Relaxed structures from a DFT study of the aqueous oxidation of the Ge-H bond of GeH2(GeH3)-H (a cluster model of germanium) by H2O2; 3 further explicit waters, one-step oxidation

They can include metastable forms and fragments. Learned potentials proposed many of the starting structures.

The reactants' complex (2 Ge, 14 H and 5 O atoms, singlet), relaxed in B3LYP-D4 in a continuum of water:
21
pbc="F F F"
Ge 0.897 -2.062 -0.048
Ge 0.171 -1.805 -2.358
H 0.21 -0.33 -2.803
O -2.173 0.521 -0.524
O -1.835 1.857 -0.955
O -1.69 0.721 2.121
O 1.056 1.13 1.953
O 0.848 1.798 -0.737
H -0.204 -1.626 0.937
H 1.236 -3.541 0.236
H 2.16 -1.222 0.232
H -1.269 -2.328 -2.536
H 1.095 -2.61 -3.296
H -2.098 1.503 2.523
H -0.837 1.847 -0.931
H -0.721 0.896 2.144
H -2.059 0.578 0.465
H 1.481 1.771 2.544
H 1.558 0.306 2.068
H 1.181 1.04 -1.242
H 0.992 1.557 0.208

The products' complex (2 Ge, 14 H and 5 O atoms, singlet), relaxed in B3LYP-D4 in a continuum of water:
21
pbc="F F F"
Ge 0.879 -2.078 0.48
Ge -1.518 -1.751 0.786
H -1.555 0.343 -1.282
O -1.968 -0.034 0.325
O -1.253 0.532 -2.212
O 1.322 1.4 -2.064
O -0.541 1.784 1.778
O 1.913 1.639 0.588
H 1.31 -1.572 -0.909
H 1.672 -1.312 1.557
H 1.222 -3.578 0.595
H -2.379 -2.592 -0.174
H -1.979 -1.96 2.245
H -1.472 0.622 0.88
H -1.855 1.215 -2.543
H 1.86 0.709 -2.48
H 0.386 1.078 -2.141
H -0.431 1.499 2.698
H 0.369 1.739 1.385
H 2.293 0.791 0.866
H 1.724 1.526 -0.379
